Relaxed point defects in GaIn15O24 (R-3)

Each is one defect in a periodic cell, named by the atoms that it adds and removes. Nearby atoms may have rearranged, and its site needn't be the most stable one. Unless it was free, the lattice is the bulk crystal's, which may come from another functional.

In in place of one O atom (Ga2In31O47, charge +5), loosely relaxed in r2SCAN:
80
Lattice="-7.133 -4.1182 5.8484 0 8.2365 5.8484 -7.133 4.1182 -5.8484" pbc="T T T"
In -3.631 2.058 -2.923
In -5.213 4.979 -2.751
In -7.442 2.028 -2.742
O -5.547 2.874 -2.406
O -9.111 3.389 -2.352
O -6.913 6.225 -2.441
O -3.288 2.391 -0.786
O -7.546 8.411 -0.789
O -10.678 1.693 -0.711
O -7.481 2.126 -0.484
O -5.384 4.915 -0.532
O -8.748 5.404 -0.496
In -3.273 0.249 -0.151
In -5.412 2.85 -0.249
In -6.93 6.371 -0.193
In -5.71 9.458 -0.195
In -7.204 0.043 -0.06
In -12.556 2.445 -0.095
In -9.188 3.276 -0.131
In -3.762 6.117 -0.038
In -10.299 6.523 0.238
O -5.224 0.799 0.458
O -11.068 4.173 0.591
O -5.274 7.498 0.634
O -1.573 0.919 1.02
O -7.127 10.599 1.035
O -12.833 0.761 1.055
O -5.575 3.283 1.865
O -7.302 5.872 2.029
O -7.513 0.138 2.117
O -8.684 3.305 2.073
O -3.515 5.923 2.099
O -10.407 0.005 2.284
O -2.012 3.398 2.273
O -10.381 6.342 2.344
O -9.148 9.052 2.279
In -5.62 1.187 2.433
In -6.962 -1.922 2.756
In -10.569 4.223 2.764
In -5.407 6.928 2.761
Ga -7.057 4.072 2.893
In -2.12 7.344 2.931
In -3.621 -1.992 2.957
In -8.961 1.345 3.117
In -1.79 1.334 3.092
In -3.875 3.993 3.095
In -8.621 7.206 3.073
O -12.443 4.953 3.478
O -3.935 8.239 3.615
O -5.288 -0.619 3.675
O -10.872 2.373 3.667
O -6.831 8.205 3.652
O -3.932 1.861 3.782
O -5.647 5.027 3.924
O -6.906 2.16 3.969
O -7.239 -2.372 4.812
O -8.668 4.057 4.797
O -12.777 7.4 4.818
O -1.536 7.345 4.893
O -9.14 7.436 5.115
In -5.413 1.022 5.187
O -3.276 4.279 5.212
O -9.087 1 5.321
In -7.704 2.537 5.929
Ga -0.071 8.21 5.881
In -8.657 -1.102 6.007
In -5.138 5.139 6.018
In -11.026 8.022 6.027
In -8.958 5.591 6.104
In -1.803 5.574 6.074
O -5.449 2.84 6.358
O -6.902 6.23 6.376
O -6.734 -0.12 6.496
O -11.026 5.929 6.607
O -3.676 6.631 6.656
O -7.563 2.255 8.015
O -5.274 4.963 8.232
O -8.808 5.232 8.18
In -5.442 2.886 8.605
In -7.216 0.063 8.709

In in place of one O atom (Ga2In31O47, charge -1), loosely relaxed in r2SCAN:
80
Lattice="-7.133 -4.1182 5.8484 0 8.2365 5.8484 -7.133 4.1182 -5.8484" pbc="T T T"
In -3.616 2.043 -2.882
In -5.197 4.959 -2.808
O -5.519 2.861 -2.397
O -9.056 3.326 -2.417
O -6.923 6.114 -2.391
O -10.62 1.673 -0.771
O -7.506 8.355 -0.75
O -3.309 2.288 -0.744
O -7.378 2.148 -0.544
O -5.265 4.91 -0.536
O -8.776 5.362 -0.534
In -3.288 0.151 -0.163
In -12.429 2.65 -0.174
In -5.345 2.844 -0.171
In -9.158 3.239 -0.203
In -6.932 6.309 -0.186
In -5.626 9.412 -0.185
In -7.065 0.131 -0.014
In -10.632 6.232 -0.007
In -3.67 6.155 -0.049
Ga -7.13 12.304 -0.015
In -1.485 2.819 0.181
O -11.038 4.13 0.548
O -5.137 0.834 0.667
O -5.31 7.495 0.671
O -12.773 0.82 0.988
O -1.549 0.792 1.008
O -7.087 10.567 1.003
O -8.64 3.18 1.858
O -5.605 3.297 1.91
O -7.21 5.919 1.887
O -7.443 0.197 2.181
O -3.485 5.884 2.176
O -10.446 6.421 2.162
O -10.384 -0.073 2.252
O -2.001 3.339 2.262
O -9.068 8.988 2.284
In -10.516 4.261 2.632
In -6.84 -1.887 2.822
In -5.627 1.226 2.75
Ga -7.146 4.179 2.763
In -5.366 6.91 2.751
In -1.987 7.352 2.801
In -8.985 1.314 3.037
In -0.071 4.089 2.992
In -1.814 1.289 3.08
In -3.862 3.997 3.098
In -8.66 7.063 3.103
In -7.391 10.188 3.076
O -10.88 2.331 3.387
O -12.366 4.886 3.538
O -5.198 -0.718 3.6
O -3.876 8.21 3.584
O -3.866 1.87 3.684
O -6.811 8.143 3.676
O -8.768 4.957 3.782
O -5.67 5.068 3.909
O -7.194 2.501 3.99
O -7.129 -2.412 4.85
O -1.494 7.286 4.834
O -12.729 7.35 4.808
O -8.771 0.581 5.106
O -3.277 4.184 5.188
O -9.055 7.575 5.223
In -8.681 3.493 5.335
In -6.967 1.47 5.99
In -5.17 5.015 6.003
In -1.799 5.474 6.04
In -11.019 8.047 6.009
In -8.79 5.814 6.308
O -5.442 2.838 6.351
O -6.711 6.394 6.467
O -10.976 5.953 6.637
O -3.638 6.528 6.604
O -6.714 -0.407 6.781
O -7.458 2.042 8.096
O -5.25 4.901 8.24
O -8.755 5.4 8.425
In -5.387 2.82 8.583
In -3.577 6.171 8.754

In in place of one O atom (Ga2In31O47, charge -3), loosely relaxed in r2SCAN:
80
Lattice="-7.133 -4.1182 5.8484 0 8.2365 5.8484 -7.133 4.1182 -5.8484" pbc="T T T"
In -3.563 2.102 -2.892
In -7.129 8.297 -2.875
In -7.358 1.973 -2.752
In -8.859 5.439 -2.776
O -9.019 3.347 -2.478
O -5.493 2.905 -2.406
O -6.832 6.208 -2.435
O -10.478 1.47 -0.965
O -3.283 2.319 -0.739
O -7.497 8.309 -0.723
O -8.669 5.366 -0.584
O -7.418 2.12 -0.536
In -12.499 2.193 -0.549
O -5.239 4.911 -0.535
In -3.293 0.187 -0.175
In -5.375 2.838 -0.194
In -9.192 3.247 -0.226
In -6.854 6.296 -0.165
In -5.662 9.43 -0.075
In -7.141 0.045 -0.001
In -10.629 6.194 -0.004
Ga -7.195 12.254 0.019
In -3.555 6.109 0.066
O -5.185 0.791 0.615
O -5.201 7.47 0.686
O -12.844 0.637 1.041
O -1.553 0.857 0.995
In -11.775 4.003 0.995
O -7.131 10.541 1.007
O -8.635 3.221 1.885
O -5.586 3.292 1.879
O -7.175 5.901 1.924
O -7.482 0.157 2.146
O -3.477 5.83 2.208
O -8.992 9.006 2.236
O -10.377 0.064 2.273
O -1.914 3.38 2.272
O -10.414 6.573 2.321
In -5.615 1.193 2.742
In -5.341 6.885 2.774
In -12.482 6.972 2.787
In -2.003 7.377 2.773
Ga -7.106 4.123 2.876
In -12.222 0.976 3.05
In -8.904 1.399 3.097
In -3.839 3.938 3.071
In -10.351 4.362 3.065
In -8.593 7.092 3.129
O -5.197 -0.81 3.351
O -3.793 1.846 3.567
O -3.87 8.241 3.569
O -6.776 8.151 3.692
O -10.694 2.394 3.836
O -12.351 4.98 3.774
O -7.067 2.376 3.916
O -5.601 5.03 3.91
O -8.563 4.962 3.994
O -7.299 -2.452 4.737
O -12.747 7.448 4.832
O -1.536 7.286 4.853
O -9.035 0.738 5.197
O -3.258 4.101 5.187
O -9.046 7.411 5.253
In -8.586 -1.169 6.02
In -7.39 2.017 6.011
In -5.14 4.992 5.995
In -1.803 5.436 5.995
In -10.956 7.984 6.035
In -8.878 5.41 6.053
O -6.849 6.182 6.327
O -5.541 2.94 6.391
O -9.052 3.337 6.392
O -3.642 6.509 6.522
O -6.853 0.047 6.616
O -10.97 5.919 6.65
O -5.25 4.925 8.238
O -8.779 5.39 8.24
O -7.391 2.135 8.298
In -6.914 6.325 8.498
In -3.515 6.163 8.652

In in place of one O atom (Ga2In31O47, charge +4, atomic moments summing to 0.7 μB), loosely relaxed in r2SCAN:
80
Lattice="-7.133 -4.1182 5.8484 0 8.2365 5.8484 -7.133 4.1182 -5.8484" pbc="T T T"
In -3.622 2.057 -2.922
In -7.433 2.016 -2.743
In -5.192 4.986 -2.738
O -5.539 2.873 -2.401
O -9.114 3.385 -2.36
O -6.904 6.214 -2.433
O -3.291 2.386 -0.775
O -7.536 8.401 -0.781
O -10.67 1.681 -0.717
O -7.474 2.115 -0.507
O -5.364 4.911 -0.52
O -8.743 5.395 -0.51
In -3.271 0.24 -0.158
In -5.418 2.847 -0.231
In -6.924 6.364 -0.186
In -5.695 9.445 -0.2
In -7.199 0.037 -0.05
In -12.536 2.44 -0.088
In -9.196 3.268 -0.145
In -3.74 6.106 -0.004
In -10.332 6.484 0.204
O -5.216 0.799 0.486
O -11.085 4.192 0.588
O -5.265 7.495 0.644
O -1.571 0.906 1.023
O -7.12 10.591 1.033
O -12.82 0.747 1.063
O -5.621 3.29 1.887
O -8.69 3.242 1.984
O -7.3 5.895 1.996
O -7.5 0.14 2.125
O -3.525 5.898 2.133
O -10.407 0.003 2.286
O -2.026 3.377 2.292
O -10.394 6.37 2.314
O -9.136 9.05 2.29
In -5.629 1.204 2.467
In -6.958 -1.919 2.765
In -10.496 4.247 2.798
In -5.4 6.925 2.767
Ga -7.131 4.125 2.914
In -0.073 4.176 2.874
In -2.091 7.342 2.898
In -3.622 -1.998 2.957
In -8.958 1.339 3.112
In -1.792 1.333 3.097
In -3.9 3.985 3.109
In -8.63 7.186 3.089
O -12.408 4.934 3.494
O -3.918 8.238 3.607
O -5.303 -0.617 3.698
O -10.842 2.378 3.692
O -6.829 8.191 3.661
O -3.966 1.862 3.821
O -5.649 5.045 3.932
O -6.956 2.181 4.006
O -8.641 4.363 4.365
O -7.229 -2.387 4.821
O -12.767 7.392 4.821
O -1.534 7.338 4.884
O -9.131 7.433 5.14
In -5.528 1.034 5.247
O -3.273 4.27 5.219
O -9.063 0.979 5.314
In -7.819 2.691 5.914
Ga -0.064 8.203 5.877
In -8.656 -1.111 6.02
In -5.134 5.131 6.023
In -11.015 8.007 6.03
In -8.942 5.537 6.068
In -1.799 5.562 6.073
O -5.482 2.866 6.359
O -6.898 6.222 6.384
O -6.736 -0.19 6.543
O -11.007 5.91 6.599
O -3.67 6.626 6.658
O -7.525 2.196 8.057
O -5.272 4.961 8.243
O -8.806 5.268 8.189
In -5.445 2.868 8.602

In in place of one O atom (Ga2In31O47, charge -2, atomic moments summing to 0.7 μB), loosely relaxed in r2SCAN:
80
Lattice="-7.133 -4.1182 5.8484 0 8.2365 5.8484 -7.133 4.1182 -5.8484" pbc="T T T"
In -7.335 1.956 -2.762
O -5.482 2.896 -2.41
O -9.007 3.334 -2.437
O -6.867 6.19 -2.405
O -10.445 1.511 -0.922
O -3.266 2.316 -0.748
O -7.508 8.295 -0.693
In -12.48 2.229 -0.583
O -7.37 2.09 -0.544
O -5.242 4.9 -0.53
O -8.738 5.31 -0.525
In -3.28 0.19 -0.176
In -5.345 2.826 -0.188
In -9.125 3.179 -0.214
In -6.877 6.266 -0.156
In -5.647 9.417 -0.111
In -7.118 0.026 -0.002
In -3.562 6.119 0.047
In -10.605 6.308 0.025
Ga -7.175 12.27 0.021
O -5.168 0.787 0.623
O -5.21 7.463 0.666
In -11.821 4.117 0.9
O -12.816 0.709 1.022
O -1.541 0.85 1.01
O -7.099 10.554 1.003
O -8.649 3.201 1.867
O -5.594 3.28 1.885
O -7.182 5.889 1.923
O -7.479 0.153 2.144
O -3.483 5.829 2.193
O -8.981 9.009 2.237
O -10.382 0.052 2.281
O -1.948 3.36 2.279
O -10.417 6.586 2.31
In -5.615 1.193 2.749
In -5.339 6.882 2.758
In -12.497 6.975 2.787
In -2.016 7.381 2.768
In -10.691 -2.029 2.947
Ga -7.107 4.118 2.885
In -0.075 4.186 3.02
In -10.349 4.347 2.999
In -12.246 0.946 3.066
In -1.758 1.303 3.089
In -8.908 1.377 3.103
In -3.86 3.942 3.062
In -8.592 7.088 3.132
O -5.181 -0.817 3.307
O -3.809 1.851 3.626
O -3.872 8.237 3.569
O -12.375 4.944 3.705
O -6.772 8.135 3.689
O -10.715 2.391 3.796
O -7.085 2.373 3.919
O -5.611 5.032 3.911
O -8.588 4.952 3.976
O -7.286 -2.438 4.74
O -1.519 7.306 4.849
O -12.719 7.434 4.839
O -9.017 0.736 5.213
O -3.249 4.162 5.17
O -9.043 7.417 5.249
In -8.583 -1.18 6.036
In -7.399 2.021 6.022
In -5.14 5.016 5.995
In -8.888 5.406 6.039
In -1.784 5.473 6.004
In -10.944 7.991 6.045
O -6.858 6.173 6.325
O -5.544 2.95 6.387
O -9.061 3.337 6.382
O -3.631 6.521 6.531
O -10.969 5.914 6.635
O -6.857 0.039 6.717
O -5.239 4.924 8.245
O -8.777 5.385 8.23
O -7.406 2.148 8.304
In -6.917 6.32 8.491
In -3.499 6.156 8.653
